Relaxed surfaces of La3Ni4Si4 (Immm)

Miller indices refer to the conventional cell with roughly a = 4.1 Å, b = 4.2 Å, c = 23.6 Å. A slab's termination, or an adsorbate's site, needn't be the most stable one. Unless it was free, the lattice is the bulk crystal's, which may come from another functional.

A (017) slab (12 La, 16 Ni and 16 Si atoms), relaxed in RPBE:
44
Lattice="4.1594 0 0 2.0797 19.0105 0 0 0 24.9827" pbc="T T F"
Ni 2.08 15.425 8.222
Si 2.08 4.139 8.302
Ni 4.159 9.642 8.298
La 4.159 6.537 8.453
La 2.08 12.152 8.486
La 2.08 1.068 8.678
Si 4.159 14.514 8.727
Si 2.08 17.693 8.657
Si 2.08 8.977 8.799
Ni 4.159 3.423 8.913
Ni 4.159 16.809 9.115
Ni 4.159 12.883 10.502
Si 2.08 7.457 10.712
Ni 2.08 18.834 10.686
Si 4.159 2.103 10.872
La 2.08 15.429 11.067
La 4.159 9.848 11.214
La 2.08 4.449 11.34
Si 4.159 17.872 11.32
Si 2.08 12.31 11.533
Ni 4.159 6.725 11.681
Ni 2.08 1.251 11.861
Ni 4.159 2.831 13.122
Ni 4.159 16.367 13.301
Si 2.08 10.783 13.45
La 2.08 18.643 13.643
Si 4.159 5.221 13.663
La 4.159 13.244 13.768
La 2.08 7.664 13.915
Si 2.08 1.979 14.111
Ni 2.08 4.258 14.297
Si 2.08 15.636 14.271
Ni 4.159 10.21 14.48
Ni 4.159 6.283 15.867
Ni 2.08 0.659 16.069
Si 2.08 14.116 16.183
La 4.159 3.014 16.304
Si 2.08 5.399 16.326
Si 4.159 8.579 16.256
La 2.08 10.94 16.497
La 4.159 16.556 16.53
Ni 4.159 13.451 16.684
Si 2.08 18.953 16.68
Ni 2.08 7.668 16.761

A (017) slab with O added as an adsorbate (24 La, 32 Ni, 1 O and 32 Si atoms), relaxed in RPBE with the first 44 atoms held:
89
Lattice="8.3188 0 0 2.0797 19.0105 0 0 0 24.9827" pbc="T T F"
Ni 4.159 9.642 7.048
Ni 8.319 9.642 7.048
Ni 2.08 15.425 6.972
Ni 6.239 15.425 6.972
Si 2.08 4.139 7.052
Si 6.239 4.139 7.052
La 4.159 6.537 7.203
La 8.319 6.537 7.203
La 2.08 12.152 7.236
La 6.239 12.152 7.236
La 2.08 1.068 7.428
La 6.239 1.068 7.428
Si 2.08 17.693 7.407
Si 6.239 17.693 7.407
Si 2.08 8.977 7.549
Si 6.239 8.977 7.549
Si 4.159 14.514 7.477
Si 8.319 14.514 7.477
Ni 4.159 3.423 7.663
Ni 8.319 3.423 7.663
Ni 4.159 16.809 7.865
Ni 8.319 16.809 7.865
Ni 4.159 12.883 9.252
Ni 8.319 12.883 9.252
Ni 2.08 18.834 9.436
Ni 6.239 18.834 9.436
Si 2.08 7.457 9.462
Si 6.239 7.457 9.462
Si 4.159 2.103 9.622
Si 8.319 2.103 9.622
La 2.08 15.429 9.817
La 6.239 15.429 9.817
La 4.159 9.848 9.964
La 8.319 9.848 9.964
La 2.08 4.449 10.09
La 6.239 4.449 10.09
Si 4.159 17.872 10.07
Si 8.319 17.872 10.07
Si 2.08 12.31 10.283
Si 6.239 12.31 10.283
Ni 4.159 6.725 10.431
Ni 8.319 6.725 10.431
Ni 2.08 1.251 10.611
Ni 6.239 1.251 10.611
Ni 4.159 2.829 11.874
Ni 8.319 2.826 11.871
Ni 4.16 16.379 12.072
Ni 8.319 16.378 12.073
Si 2.079 10.778 12.198
Si 6.24 10.792 12.208
Si 4.16 5.226 12.399
Si 8.318 5.214 12.417
La 2.079 18.636 12.406
La 6.238 18.653 12.389
La 4.154 13.236 12.509
La 8.325 13.237 12.507
La 2.073 7.66 12.666
La 6.245 7.665 12.667
Si 2.072 1.981 12.863
Si 6.247 1.98 12.863
Ni 2.089 4.264 13.045
Ni 6.228 4.264 13.044
Si 2.081 15.62 13.023
Si 6.238 15.627 13.01
Ni 4.159 10.197 13.22
Ni 8.32 10.195 13.224
Ni 4.16 6.265 14.607
Ni 8.32 6.276 14.619
Ni 2.092 0.623 14.82
Ni 6.228 0.623 14.82
Si 6.24 14.024 14.846
Si 2.079 14.098 14.921
La 4.159 3.011 15.023
Si 4.159 8.562 14.987
Si 8.321 8.568 15.006
La 8.319 3.027 15.057
Si 2.078 5.388 15.086
Si 6.243 5.388 15.084
La 2.082 10.924 15.234
La 6.239 10.914 15.247
La 4.234 16.543 15.379
La 8.245 16.542 15.379
Si 2.08 18.979 15.434
Ni 2.083 7.659 15.512
Ni 6.238 7.658 15.51
Ni 4.161 13.485 15.458
Ni 8.318 13.478 15.456
Si 4.16 0.013 15.587
O 6.24 17.457 16.307

A (017) slab with O added as an adsorbate (24 La, 32 Ni, 1 O and 32 Si atoms), relaxed in RPBE with the first 44 atoms held:
89
Lattice="8.3188 0 0 2.0797 19.0105 0 0 0 24.9827" pbc="T T F"
Ni 4.159 9.642 7.048
Ni 8.319 9.642 7.048
Ni 2.08 15.425 6.972
Ni 6.239 15.425 6.972
Si 2.08 4.139 7.052
Si 6.239 4.139 7.052
La 4.159 6.537 7.203
La 8.319 6.537 7.203
La 2.08 12.152 7.236
La 6.239 12.152 7.236
La 2.08 1.068 7.428
La 6.239 1.068 7.428
Si 2.08 17.693 7.407
Si 6.239 17.693 7.407
Si 2.08 8.977 7.549
Si 6.239 8.977 7.549
Si 4.159 14.514 7.477
Si 8.319 14.514 7.477
Ni 4.159 3.423 7.663
Ni 8.319 3.423 7.663
Ni 4.159 16.809 7.865
Ni 8.319 16.809 7.865
Ni 4.159 12.883 9.252
Ni 8.319 12.883 9.252
Ni 2.08 18.834 9.436
Ni 6.239 18.834 9.436
Si 2.08 7.457 9.462
Si 6.239 7.457 9.462
Si 4.159 2.103 9.622
Si 8.319 2.103 9.622
La 2.08 15.429 9.817
La 6.239 15.429 9.817
La 4.159 9.848 9.964
La 8.319 9.848 9.964
La 2.08 4.449 10.09
La 6.239 4.449 10.09
Si 4.159 17.872 10.07
Si 8.319 17.872 10.07
Si 2.08 12.31 10.283
Si 6.239 12.31 10.283
Ni 4.159 6.725 10.431
Ni 8.319 6.725 10.431
Ni 2.08 1.251 10.611
Ni 6.239 1.251 10.611
Ni 4.16 2.839 11.869
Ni 8.318 2.838 11.865
Ni 4.16 16.38 12.038
Ni 8.319 16.364 12.047
Si 2.073 10.817 12.263
Si 6.246 10.816 12.262
Si 4.159 5.208 12.411
Si 8.318 5.215 12.385
La 2.079 18.662 12.389
La 6.239 18.662 12.389
La 8.319 13.257 12.543
La 2.095 7.654 12.642
La 6.223 7.653 12.643
La 4.16 13.224 12.56
Si 2.079 2.001 12.86
Si 6.239 2.007 12.857
Si 2.093 15.651 12.99
Si 6.227 15.652 12.99
Ni 2.071 4.283 13.075
Ni 6.247 4.289 13.085
Ni 4.16 10.136 13.146
Ni 8.319 10.115 13.124
Ni 8.317 6.203 14.583
Ni 4.161 6.25 14.621
Ni 2.081 0.664 14.816
Ni 6.239 0.677 14.816
Si 8.319 8.493 14.881
Si 4.159 8.561 14.94
Si 2.035 14.161 14.896
Si 6.285 14.161 14.896
La 4.159 3.003 15.069
La 8.319 3.005 15.072
Si 2.087 5.384 15.129
Si 6.231 5.384 15.141
La 8.319 16.546 15.266
La 4.161 16.572 15.26
Si 2.076 18.964 15.425
Si 6.244 18.959 15.426
Ni 2.079 7.654 15.462
Ni 6.24 7.655 15.466
La 1.936 10.971 15.455
La 6.383 10.971 15.454
Ni 4.16 13.612 15.476
Ni 8.319 13.413 15.583
O 8.319 11.635 16.348

A (017) slab (24 La, 32 Ni and 32 Si atoms), relaxed in RPBE with the first 44 atoms held:
88
Lattice="8.3188 0 0 2.0797 19.0105 0 0 0 24.9827" pbc="T T F"
Ni 4.159 9.642 7.048
Ni 8.319 9.642 7.048
Ni 2.08 15.425 6.972
Ni 6.239 15.425 6.972
Si 2.08 4.139 7.052
Si 6.239 4.139 7.052
La 4.159 6.537 7.203
La 8.319 6.537 7.203
La 2.08 12.152 7.236
La 6.239 12.152 7.236
La 2.08 1.068 7.428
La 6.239 1.068 7.428
Si 2.08 17.693 7.407
Si 6.239 17.693 7.407
Si 2.08 8.977 7.549
Si 6.239 8.977 7.549
Si 4.159 14.514 7.477
Si 8.319 14.514 7.477
Ni 4.159 3.423 7.663
Ni 8.319 3.423 7.663
Ni 4.159 16.809 7.865
Ni 8.319 16.809 7.865
Ni 4.159 12.883 9.252
Ni 8.319 12.883 9.252
Ni 2.08 18.834 9.436
Ni 6.239 18.834 9.436
Si 2.08 7.457 9.462
Si 6.239 7.457 9.462
Si 4.159 2.103 9.622
Si 8.319 2.103 9.622
La 2.08 15.429 9.817
La 6.239 15.429 9.817
La 4.159 9.848 9.964
La 8.319 9.848 9.964
La 2.08 4.449 10.09
La 6.239 4.449 10.09
Si 4.159 17.872 10.07
Si 8.319 17.872 10.07
Si 2.08 12.31 10.283
Si 6.239 12.31 10.283
Ni 4.159 6.725 10.431
Ni 8.319 6.725 10.431
Ni 2.08 1.251 10.611
Ni 6.239 1.251 10.611
Ni 4.16 2.83 11.872
Ni 8.318 2.829 11.871
Ni 4.16 16.367 12.051
Ni 8.319 16.37 12.053
Si 2.08 10.783 12.199
Si 6.239 10.783 12.199
Si 4.159 5.221 12.413
Si 8.319 5.22 12.413
La 2.08 18.644 12.394
La 6.238 18.644 12.394
La 4.16 13.244 12.521
La 8.319 13.244 12.519
La 2.08 7.664 12.664
La 6.238 7.664 12.664
Si 2.08 1.979 12.862
Si 6.239 1.98 12.862
Ni 2.079 4.258 13.047
Ni 6.239 4.259 13.048
Si 2.08 15.637 13.021
Si 6.239 15.637 13.021
Ni 4.16 10.21 13.228
Ni 8.319 10.213 13.232
Ni 4.16 6.282 14.612
Ni 8.319 6.281 14.613
Ni 2.08 0.659 14.821
Ni 6.24 0.655 14.817
Si 2.079 14.11 14.929
Si 6.241 14.11 14.929
Si 4.16 8.577 15.006
Si 8.319 8.579 15.007
La 4.159 3.01 15.055
La 8.319 3.012 15.055
Si 2.082 5.397 15.077
Si 6.238 5.398 15.077
La 2.082 10.937 15.244
La 6.238 10.937 15.244
La 4.16 16.551 15.278
La 8.319 16.554 15.278
Ni 8.319 13.435 15.422
Si 2.08 18.954 15.433
Si 6.24 18.951 15.433
Ni 2.08 7.666 15.506
Ni 6.24 7.667 15.507
Ni 4.16 13.478 15.458
